Relaxed structures from a DFT study of La-Si divacancy in LaSi2 (I41/amd)

They can include metastable forms and reference structures, such as a clean host or a free molecule. Learned potentials proposed many of the starting structures, and made any amorphous part.

A periodic cell (La31Si63), relaxed in r2SCAN:
94
Lattice="8.7528 -8.7528 0 -8.7528 -8.7528 0 0 0 -13.6957" pbc="T T T"
La 2.174 -15.312 -13.683
La 2.203 -10.94 -13.689
La 2.202 -6.559 -13.683
La 2.173 -2.187 -13.689
Si -0.008 -17.494 -12.516
Si -4.368 -13.083 -12.533
Si -0.009 -13.083 -12.533
Si -4.398 -8.777 -12.538
Si 0.021 -8.777 -12.538
Si 4.384 -8.742 -12.516
Si -4.365 -4.414 -12.527
Si -0.012 -4.414 -12.527
Si -0.006 -15.283 -11.448
Si 4.383 -10.954 -11.45
Si -4.323 -10.926 -11.45
Si -0.054 -10.926 -11.45
Si -4.382 -6.613 -11.446
Si 0.005 -6.613 -11.446
Si 4.382 -6.531 -11.448
Si -0.007 -2.202 -11.45
La -2.188 -13.105 -10.307
La 2.197 -13.128 -10.269
La -6.588 -8.757 -10.252
La -2.189 -8.778 -10.313
La 2.212 -8.756 -10.252
La 6.564 -8.75 -10.27
La -2.188 -4.394 -10.279
La 2.179 -4.375 -10.269
Si -0.004 -15.309 -9.11
Si -4.403 -10.943 -9.123
Si 0.026 -10.943 -9.123
Si 4.388 -10.95 -9.107
Si -4.391 -6.574 -9.108
Si 0.014 -6.574 -9.108
Si 4.38 -6.556 -9.11
Si -0.012 -2.197 -9.107
Si -2.188 -15.304 -8.018
Si 2.175 -15.311 -8.012
Si -2.188 -10.951 -8.047
Si 2.204 -10.947 -8.001
Si -2.188 -6.566 -8.043
Si 2.201 -6.558 -8.012
Si -2.188 -2.195 -8.006
Si 2.172 -2.195 -8.001
La -4.371 -13.12 -6.851
La -0.005 -13.12 -6.851
La -4.377 -8.76 -6.86
La 0.001 -8.76 -6.861
La -0.004 -4.385 -6.85
La 4.387 -8.753 -6.846
La 8.742 -8.753 -6.846
La -4.373 -4.385 -6.85
Si -2.188 -15.289 -5.68
Si 2.177 -15.318 -5.675
Si -2.188 -10.86 -5.704
Si 2.191 -10.942 -5.664
Si -2.188 -6.658 -5.705
Si 2.199 -6.565 -5.675
Si -2.188 -2.216 -5.668
Si 2.185 -2.189 -5.664
Si -2.188 -13.083 -4.59
Si 2.18 -13.13 -4.581
Si 6.565 -8.754 -4.6
Si -6.577 -8.748 -4.581
Si 2.2 -8.749 -4.582
Si -2.188 -4.433 -4.611
Si 2.196 -4.377 -4.581
Si -2.188 -8.753 -4.529
La -0.013 -15.307 -3.42
La 4.379 -10.951 -3.413
La -4.374 -10.904 -3.402
La -0.002 -10.904 -3.402
La -4.399 -6.58 -3.435
La 0.023 -6.58 -3.435
La 4.389 -6.554 -3.42
La -0.002 -2.198 -3.413
Si -2.188 -12.99 -2.259
Si 6.564 -8.749 -2.258
Si -2.188 -4.464 -2.264
Si 2.163 -13.128 -2.245
Si -6.55 -8.738 -2.242
Si 2.174 -8.738 -2.242
Si 2.213 -4.376 -2.246
Si -4.352 -13.096 -1.163
Si -0.024 -13.097 -1.163
Si -8.735 -8.753 -1.153
Si 4.358 -8.752 -1.153
Si -4.37 -8.735 -1.162
Si -0.007 -8.735 -1.162
Si -4.387 -4.394 -1.165
Si 0.01 -4.394 -1.165
La -2.188 -15.315 -0.01
La -2.188 -6.626 -0.006
La -2.188 -2.204 -0.013

A periodic cell (La31Si63), relaxed in r2SCAN:
94
Lattice="8.7528 -8.7528 0 -8.7528 -8.7528 0 0 0 -13.6957" pbc="T T T"
La 6.553 -10.942 -13.692
La -2.205 -6.555 -13.694
La 2.202 -6.557 -13.691
La 2.188 -2.188 -13.689
Si -4.298 -13.099 -12.551
Si -0.007 -17.462 -12.523
Si 4.294 -13.14 -12.546
Si -4.368 -8.783 -12.531
Si -0.023 -8.819 -12.519
Si 4.372 -8.739 -12.524
Si -0.005 -4.392 -12.531
Si 0.001 -15.253 -11.428
Si -0.026 -10.992 -11.422
Si -4.301 -10.942 -11.438
Si 4.361 -10.941 -11.447
Si -4.395 -6.592 -11.45
Si 0.002 -6.622 -11.447
Si 4.388 -6.535 -11.446
Si 0 -2.16 -11.444
La -2.135 -13.102 -10.311
La 2.143 -13.114 -10.272
La -6.572 -8.759 -10.264
La -2.185 -8.774 -10.291
La 6.559 -8.751 -10.266
La 2.193 -8.748 -10.262
La -2.203 -4.38 -10.293
La 2.19 -4.369 -10.284
Si 0 -15.348 -9.095
Si -4.381 -10.948 -9.114
Si 0.025 -10.891 -9.095
Si 4.368 -10.944 -9.109
Si -4.39 -6.564 -9.116
Si 0.004 -6.563 -9.112
Si 4.385 -6.55 -9.111
Si -0.006 -2.193 -9.105
Si -2.176 -15.302 -8.031
Si 2.178 -15.313 -8.028
Si -2.168 -10.941 -8.017
Si 2.184 -10.938 -8
Si 6.557 -10.944 -8.022
Si -2.193 -6.565 -8.035
Si 2.195 -6.555 -8.021
Si 2.188 -2.19 -8.007
La -4.374 -13.127 -6.85
La 0.001 -13.124 -6.855
La -4.371 -4.376 -6.861
La 0 -4.376 -6.85
La -4.37 -8.756 -6.848
La 0.002 -8.731 -6.82
La 4.379 -8.749 -6.847
La 0.001 -0.018 -6.831
Si -6.552 -10.949 -5.668
Si -2.183 -10.933 -5.674
Si 2.184 -10.925 -5.668
Si -6.559 -6.58 -5.692
Si -2.191 -6.554 -5.695
Si 2.191 -6.555 -5.679
Si 6.564 -6.575 -5.694
Si -2.192 -2.193 -5.684
Si -2.194 -13.144 -4.589
Si 2.207 -13.138 -4.632
Si -6.552 -8.764 -4.584
Si 6.562 -8.767 -4.588
Si -2.19 -8.726 -4.568
Si 2.195 -8.732 -4.579
Si -2.188 -4.37 -4.585
Si 2.192 -4.379 -4.575
La 0.002 -15.324 -3.446
La -4.346 -10.946 -3.397
La -0.013 -10.946 -3.398
La 4.37 -10.94 -3.429
La -4.375 -6.557 -3.437
La 4.383 -6.566 -3.43
La -0.003 -6.547 -3.421
La 0.005 -2.197 -3.418
Si -2.079 -13.077 -2.255
Si 2.085 -13.136 -2.299
Si -6.539 -8.754 -2.246
Si -2.187 -8.818 -2.24
Si 6.561 -8.755 -2.248
Si 2.159 -8.744 -2.241
Si -2.22 -4.379 -2.244
Si 2.247 -4.377 -2.237
Si -4.281 -13.116 -1.179
Si 4.303 -13.126 -1.195
Si -8.744 -8.76 -1.165
Si -4.356 -8.756 -1.16
Si 4.364 -8.753 -1.164
Si -0.028 -8.75 -1.151
Si 0.011 -4.373 -1.174
Si 0.03 -13.129 -1.088
La 2.157 -15.323 -0.018
La 2.169 -10.927 -0.012
La 6.575 -6.593 -0.012

A periodic cell (La31Si63), relaxed in r2SCAN:
94
Lattice="8.7528 -8.7528 0 -8.7528 -8.7528 0 0 0 -13.6957" pbc="T T T"
La 2.189 -10.909 -13.689
La -2.19 -6.561 -13.689
La 6.569 -6.57 -13.689
La -2.186 -2.191 -13.685
Si 0.003 -17.492 -12.527
Si -4.369 -13.114 -12.533
Si -0.01 -13.085 -12.532
Si 4.37 -13.132 -12.526
Si -4.37 -8.781 -12.531
Si -0.069 -8.781 -12.534
Si 4.408 -8.744 -12.518
Si 0.003 -4.406 -12.527
Si 0.005 -15.283 -11.451
Si -4.386 -6.587 -11.451
Si 4.369 -6.554 -11.451
Si 0.007 -2.195 -11.45
Si -4.315 -10.947 -11.45
Si -0.065 -10.926 -11.443
Si 4.369 -10.929 -11.448
Si 0.003 -6.614 -11.446
La -2.19 -13.111 -10.297
La 2.193 -13.127 -10.275
La -6.571 -8.755 -10.271
La -2.21 -8.772 -10.275
La 2.189 -8.758 -10.278
La 6.582 -8.747 -10.259
La -2.19 -4.383 -10.274
La 2.182 -4.377 -10.277
Si 0.009 -15.313 -9.111
Si -4.401 -10.946 -9.12
Si 0.007 -10.938 -9.116
Si 4.391 -10.941 -9.108
Si -4.387 -6.566 -9.111
Si -0.008 -6.571 -9.109
Si 4.381 -6.564 -9.114
Si 0 -2.192 -9.108
Si -2.178 -15.306 -8.025
Si 2.195 -10.956 -8.024
Si -2.2 -10.946 -8.011
Si -6.566 -6.565 -8.007
Si -2.2 -6.566 -8.023
Si 2.188 -6.552 -8.038
Si -2.177 -2.193 -8.014
Si 2.181 -2.19 -7.995
La 0.005 -13.126 -6.853
La 4.374 -13.127 -6.854
La 0.002 -8.752 -6.851
La 4.376 -8.754 -6.855
La 0.003 -4.38 -6.854
La 4.374 -4.38 -6.854
La -8.742 -8.755 -6.843
La -4.385 -8.753 -6.843
Si 2.189 -15.29 -5.667
Si -2.193 -10.938 -5.672
Si 2.185 -10.847 -5.686
Si 2.19 -6.659 -5.696
Si -2.194 -6.559 -5.688
Si 6.57 -6.574 -5.689
Si -2.182 -2.19 -5.678
Si 2.196 -2.215 -5.659
Si -2.187 -13.148 -4.575
Si 2.185 -13.076 -4.61
Si 6.578 -8.761 -4.579
Si -6.561 -8.749 -4.588
Si -2.199 -8.733 -4.558
Si -2.187 -4.371 -4.586
Si 2.192 -4.436 -4.611
Si 2.188 -8.749 -4.501
La 0.002 -15.316 -3.417
La -4.358 -10.949 -3.391
La -0.036 -10.925 -3.408
La 4.394 -10.932 -3.433
La -0.02 -6.571 -3.434
La 4.402 -6.582 -3.435
La -4.377 -6.548 -3.417
La 0.008 -2.197 -3.415
Si 2.158 -13.051 -2.266
Si 2.218 -4.457 -2.267
Si -2.189 -13.059 -2.249
Si -6.526 -8.753 -2.248
Si -2.143 -8.831 -2.224
Si 6.515 -8.751 -2.238
Si -2.189 -4.381 -2.245
Si -4.35 -13.126 -1.16
Si -0.029 -13.11 -1.158
Si 4.361 -13.116 -1.164
Si -4.317 -8.763 -1.157
Si 4.295 -8.756 -1.157
Si 8.732 -8.756 -1.165
Si 0.05 -8.732 -1.162
Si 0.015 -4.383 -1.165
La 2.185 -15.305 -0.014
La 2.181 -6.603 0
La 2.18 -2.199 -0.011

A periodic cell (La31Si63), relaxed in r2SCAN:
94
Lattice="8.7528 -8.7528 0 -8.7528 -8.7528 0 0 0 -13.6957" pbc="T T T"
La 6.564 -6.591 -13.679
La -2.189 -6.538 -13.679
Si 0.003 -17.499 -12.53
Si -4.364 -13.111 -12.535
Si -0.014 -13.111 -12.535
Si -4.364 -8.771 -12.535
Si -0.013 -8.771 -12.535
Si 4.372 -8.746 -12.53
Si -4.38 -4.383 -12.53
Si 0.003 -4.383 -12.53
Si -4.334 -10.941 -11.472
Si -0.043 -10.941 -11.472
Si 0.007 -15.299 -11.445
Si 4.372 -10.941 -11.439
Si -4.384 -6.583 -11.445
Si 0.006 -6.583 -11.445
Si 4.369 -6.546 -11.445
Si 0.003 -2.188 -11.439
La -2.189 -13.101 -10.311
La 2.189 -13.123 -10.278
La -6.567 -8.759 -10.278
La -2.189 -8.782 -10.311
La 2.189 -8.759 -10.278
La 6.564 -8.757 -10.274
La -2.189 -4.372 -10.274
La 2.186 -4.37 -10.278
Si 0.002 -15.32 -9.108
Si -4.3 -10.941 -9.142
Si -0.077 -10.941 -9.142
Si 4.352 -10.941 -9.097
Si -4.379 -6.562 -9.108
Si 0.002 -6.562 -9.108
Si 4.373 -6.567 -9.108
Si 0.023 -2.188 -9.097
Si -6.511 -10.941 -8.027
Si -2.189 -10.941 -7.956
Si 2.134 -10.941 -8.027
Si -6.565 -6.565 -8.015
Si -2.189 -6.558 -8.019
Si 2.188 -6.565 -8.015
Si 6.564 -6.572 -8.019
Si -2.188 -2.188 -8.02
La -4.356 -13.146 -6.86
La -0.021 -13.146 -6.86
La -4.356 -8.736 -6.86
La -0.021 -8.736 -6.86
La 4.365 -13.125 -6.843
La -8.742 -8.757 -6.843
La 4.365 -8.757 -6.843
La 0.011 -4.372 -6.843
Si -2.188 -15.282 -5.683
Si -6.476 -10.941 -5.684
Si 2.099 -10.941 -5.684
Si -6.565 -6.565 -5.677
Si -2.188 -6.6 -5.683
Si 2.188 -6.565 -5.677
Si -2.189 -2.188 -5.682
Si -2.188 -13.085 -4.561
Si 2.17 -13.131 -4.585
Si -6.547 -8.751 -4.585
Si -2.188 -8.797 -4.561
Si 2.17 -8.751 -4.585
Si 6.564 -8.728 -4.587
Si -2.188 -4.401 -4.587
Si 2.206 -4.378 -4.585
La -0.001 -15.329 -3.416
La -4.318 -10.941 -3.386
La -0.059 -10.941 -3.386
La 4.357 -10.941 -3.436
La -4.376 -6.553 -3.416
La -0.001 -6.553 -3.416
La 4.377 -6.576 -3.416
La 0.019 -2.188 -3.436
Si -2.189 -13.117 -2.236
Si 2.144 -13.126 -2.25
Si -6.521 -8.756 -2.249
Si -2.188 -8.764 -2.236
Si 2.144 -8.756 -2.25
Si 6.564 -8.757 -2.249
Si -2.189 -4.372 -2.249
Si 2.231 -4.373 -2.249
Si -4.335 -13.118 -1.162
Si -0.043 -13.118 -1.162
Si 4.356 -13.121 -1.174
Si -8.733 -8.761 -1.174
Si -4.335 -8.764 -1.162
Si -0.042 -8.764 -1.162
Si 4.356 -8.761 -1.174
Si 0.019 -4.368 -1.174
La 2.189 -10.941 -0.004
La -6.565 -6.564 0
La 2.188 -6.565 0
La -2.189 -2.188 0
La 2.186 -2.188 -0.004

A periodic cell (La31Si63), relaxed in r2SCAN:
94
Lattice="8.7528 -8.7528 0 -8.7528 -8.7528 0 0 0 -13.6957" pbc="T T T"
La -6.561 -10.938 -13.685
La 2.186 -10.937 -13.685
La -6.558 -6.568 -13.686
La -2.188 -6.56 -13.689
La 2.182 -6.568 -13.686
Si 0 -17.491 -12.536
Si -4.365 -13.108 -12.54
Si -0.009 -13.109 -12.54
Si 4.373 -13.13 -12.528
Si -4.382 -8.775 -12.509
Si 0.007 -8.776 -12.51
Si 4.378 -8.738 -12.536
Si 0.004 -4.377 -12.528
Si 0.006 -15.294 -11.446
Si -4.308 -10.948 -11.447
Si -0.069 -10.949 -11.449
Si 4.369 -10.934 -11.444
Si -4.376 -6.583 -11.443
Si 0 -6.583 -11.443
Si 4.372 -6.541 -11.446
Si 0.008 -2.181 -11.444
La -2.188 -13.128 -10.318
La 2.194 -13.129 -10.273
La -6.57 -8.755 -10.265
La -2.188 -8.776 -10.292
La 2.194 -8.756 -10.265
La 6.565 -8.746 -10.276
La -2.188 -4.362 -10.291
La 2.183 -4.376 -10.273
Si 0.008 -15.318 -9.106
Si -4.381 -10.945 -9.121
Si 0.004 -10.946 -9.122
Si 4.377 -10.936 -9.101
Si -4.365 -6.571 -9.106
Si -0.011 -6.571 -9.106
Si 4.368 -6.566 -9.106
Si -0.001 -2.183 -9.101
Si -2.188 -10.981 -8.036
Si -6.56 -10.94 -8.004
Si 2.183 -10.94 -8.005
Si 6.564 -10.937 -8.012
Si -6.554 -6.57 -8.017
Si 2.178 -6.57 -8.017
Si 6.565 -6.567 -8.028
Si -2.188 -6.54 -8.029
La 0.001 -13.133 -6.857
La 4.375 -13.128 -6.854
La -4.347 -8.759 -6.861
La -0.03 -8.759 -6.862
La 0 -4.375 -6.854
La 4.374 -4.381 -6.857
La -8.742 -8.754 -6.831
La 4.365 -8.754 -6.832
Si -2.189 -15.29 -5.695
Si -6.548 -10.94 -5.672
Si -2.188 -10.883 -5.698
Si 2.17 -10.94 -5.672
Si -6.554 -6.567 -5.68
Si -2.188 -6.648 -5.692
Si 2.176 -6.567 -5.681
Si -2.189 -2.222 -5.677
Si -2.19 -13.103 -4.59
Si 2.182 -13.132 -4.588
Si -6.48 -8.75 -4.565
Si 6.564 -8.759 -4.584
Si 2.103 -8.75 -4.566
Si -2.189 -4.425 -4.597
Si 2.192 -4.379 -4.588
La 0.008 -15.329 -3.431
La -4.342 -10.955 -3.388
La -0.036 -10.954 -3.389
La 4.357 -10.936 -3.424
La 4.367 -6.577 -3.43
La -4.362 -6.535 -3.41
La -0.015 -6.534 -3.41
La 0.018 -2.183 -3.424
Si -2.188 -8.718 -2.373
Si -2.189 -13.077 -2.26
Si 2.161 -13.131 -2.251
Si -2.188 -4.353 -2.257
Si 2.215 -4.378 -2.251
Si -6.456 -8.748 -2.22
Si 2.079 -8.748 -2.221
Si 6.564 -8.749 -2.243
Si -4.352 -13.129 -1.168
Si -0.025 -13.128 -1.169
Si 4.364 -13.122 -1.169
Si -8.7 -8.754 -1.177
Si 4.323 -8.754 -1.177
Si 0.012 -4.369 -1.169
Si -4.233 -8.788 -1.135
Si -0.143 -8.787 -1.136
La 6.565 -10.929 0
La 6.565 -6.577 -0.005

A periodic cell (La31Si63), relaxed in r2SCAN:
94
Lattice="8.7528 -8.7528 0 -8.7528 -8.7528 0 0 0 -13.6957" pbc="T T T"
La -6.551 -10.94 -13.679
La 2.287 -10.94 -13.684
La -2.183 -2.187 -13.685
Si -0.926 -10.941 -13.497
Si 0.006 -17.479 -12.52
Si -4.298 -13.102 -12.544
Si 4.328 -13.138 -12.525
Si -4.298 -8.777 -12.543
Si 4.328 -8.741 -12.525
Si 0.006 -4.4 -12.52
Si 0.015 -15.263 -11.431
Si -4.259 -10.94 -11.445
Si 0.255 -10.937 -11.405
Si 4.427 -10.94 -11.415
Si -4.367 -6.592 -11.441
Si 0.015 -6.617 -11.431
Si 4.386 -6.535 -11.441
Si 0.024 -2.187 -11.418
La -2.086 -13.094 -10.345
La -6.546 -8.765 -10.264
La -2.086 -8.785 -10.345
La 6.57 -8.752 -10.264
La -2.183 -4.375 -10.263
La 2.207 -4.362 -10.264
La 2.189 -13.14 -10.24
La 2.189 -8.74 -10.24
Si 0.018 -15.35 -9.095
Si -4.36 -10.94 -9.124
Si -0.001 -10.941 -9.092
Si 4.364 -10.94 -9.084
Si -4.356 -6.584 -9.109
Si 0.017 -6.53 -9.095
Si 4.397 -6.543 -9.109
Si 0.01 -2.187 -9.082
Si -2.162 -15.294 -8.036
Si -6.541 -10.94 -7.999
Si -2.168 -10.94 -8.042
Si 2.167 -10.94 -8.003
Si 6.564 -10.94 -8.01
Si -6.559 -6.576 -8.01
Si -2.163 -6.586 -8.036
Si 2.194 -6.551 -8.01
La -4.367 -13.119 -6.852
La -4.367 -8.761 -6.853
La 0.004 -13.135 -6.834
La -8.741 -8.763 -6.82
La 0.004 -8.745 -6.834
La 4.384 -8.749 -6.844
La -4.368 -4.378 -6.844
La 0.012 -4.364 -6.82
Si 2.188 -15.312 -5.665
Si -6.546 -10.94 -5.657
Si -2.18 -10.94 -5.693
Si 2.186 -10.94 -5.667
Si -2.183 -6.554 -5.693
Si 2.188 -6.568 -5.665
Si 6.57 -6.574 -5.693
Si -2.189 -2.187 -5.672
Si -2.204 -13.147 -4.59
Si 2.201 -13.123 -4.575
Si 2.2 -8.757 -4.575
Si 6.573 -8.756 -4.576
Si -6.559 -8.746 -4.568
Si -2.204 -8.733 -4.59
Si -2.18 -4.371 -4.576
Si 2.194 -4.382 -4.568
La -0.011 -15.302 -3.411
La -4.34 -10.94 -3.395
La -0.023 -10.94 -3.428
La 4.371 -10.94 -3.422
La -4.375 -6.552 -3.435
La -0.011 -6.578 -3.411
La 4.377 -6.575 -3.435
La 0.015 -2.187 -3.404
Si -2.139 -13.077 -2.261
Si -2.139 -8.803 -2.261
Si 2.059 -13.121 -2.222
Si 2.059 -8.759 -2.221
Si 6.546 -8.756 -2.239
Si -6.505 -8.748 -2.236
Si -2.207 -4.371 -2.239
Si 2.247 -4.379 -2.236
Si -4.307 -13.13 -1.17
Si 4.327 -13.125 -1.179
Si -4.307 -8.75 -1.17
Si 4.326 -8.755 -1.179
Si -8.732 -8.738 -1.163
Si 0.021 -4.389 -1.163
Si -0.093 -12.999 -0.955
Si -0.094 -8.882 -0.955
La 2.177 -15.316 0
La 2.176 -6.564 0
La 6.555 -6.601 -0.001
La -2.198 -6.526 -0.001

A periodic cell (La31Si63), relaxed in r2SCAN:
94
Lattice="8.7528 -8.7528 0 -8.7528 -8.7528 0 0 0 -13.6957" pbc="T T T"
La 2.157 -15.304 -13.68
La 2.2 -10.939 -13.673
La -2.189 -6.633 -13.692
La 2.212 -6.549 -13.684
La -2.188 -2.205 -13.689
Si -3.266 -10.5 -13.548
Si -4.264 -12.726 -12.607
Si -0.009 -13.086 -12.524
Si -4.609 -8.81 -12.482
Si 0.043 -8.768 -12.523
Si 4.378 -8.718 -12.505
Si 8.719 -8.743 -12.512
Si -4.364 -4.409 -12.523
Si 0.013 -4.404 -12.524
Si 4.375 -6.481 -11.454
Si -0.02 -15.284 -11.441
Si -0.093 -10.923 -11.438
Si 4.382 -10.942 -11.429
Si -4.37 -6.613 -11.436
Si 0.007 -6.603 -11.441
Si 0.046 -2.195 -11.423
La -2.205 -13.119 -10.306
La 2.194 -13.124 -10.263
La -2.232 -8.789 -10.344
La 6.562 -8.751 -10.261
La -2.178 -4.387 -10.277
La 2.23 -4.38 -10.285
La 2.202 -8.762 -10.239
La -6.615 -8.728 -10.21
Si -4.385 -10.938 -9.192
Si -0.016 -15.297 -9.106
Si 4.387 -10.95 -9.088
Si -0.026 -10.946 -9.105
Si -4.39 -6.566 -9.098
Si 0.01 -6.578 -9.11
Si 4.379 -6.57 -9.115
Si 0.045 -2.204 -9.076
Si -2.197 -15.305 -8.018
Si 2.171 -15.297 -7.998
Si -6.481 -10.955 -7.992
Si -2.262 -10.948 -8.027
Si 2.175 -10.949 -7.996
Si -2.189 -6.577 -8.042
Si 2.203 -6.556 -8.015
Si -2.163 -2.197 -8.007
La -0.012 -8.766 -6.853
La -4.361 -13.114 -6.835
La -0.013 -13.112 -6.839
La -4.369 -8.769 -6.842
La 4.384 -8.764 -6.835
La -4.371 -4.382 -6.843
La 0.004 -4.386 -6.841
La -0.007 -0.008 -6.833
Si -2.177 -15.304 -5.683
Si 2.175 -15.307 -5.665
Si -2.178 -10.864 -5.673
Si 2.182 -10.943 -5.658
Si -2.182 -6.654 -5.699
Si 2.19 -6.574 -5.678
Si -2.189 -2.22 -5.668
Si 2.186 -2.188 -5.647
Si -2.18 -13.095 -4.582
Si 2.175 -13.123 -4.568
Si 2.192 -8.756 -4.571
Si 6.569 -8.764 -4.59
Si -6.572 -8.748 -4.578
Si -2.186 -4.436 -4.601
Si 2.202 -4.379 -4.582
Si -2.185 -8.748 -4.506
La -0.009 -15.312 -3.414
La 4.378 -10.957 -3.403
La -4.345 -10.91 -3.356
La -0.013 -10.904 -3.377
La -4.397 -6.576 -3.445
La 0.019 -6.584 -3.427
La 4.388 -6.582 -3.441
La -0.007 -2.198 -3.403
Si -2.204 -13.01 -2.252
Si -2.189 -4.467 -2.253
Si 2.22 -4.362 -2.251
Si 2.155 -13.122 -2.236
Si 6.559 -8.753 -2.247
Si -6.535 -8.75 -2.239
Si 2.176 -8.733 -2.231
Si -0.042 -13.099 -1.154
Si 4.389 -4.476 -1.188
Si -4.39 -4.406 -1.159
Si 0.006 -4.396 -1.163
Si 4.357 -8.764 -1.14
Si -8.75 -8.749 -1.15
Si -4.363 -8.684 -1.142
Si -0.002 -8.735 -1.145
La 6.542 -6.544 -0.001
La 2.163 -2.171 -0.009
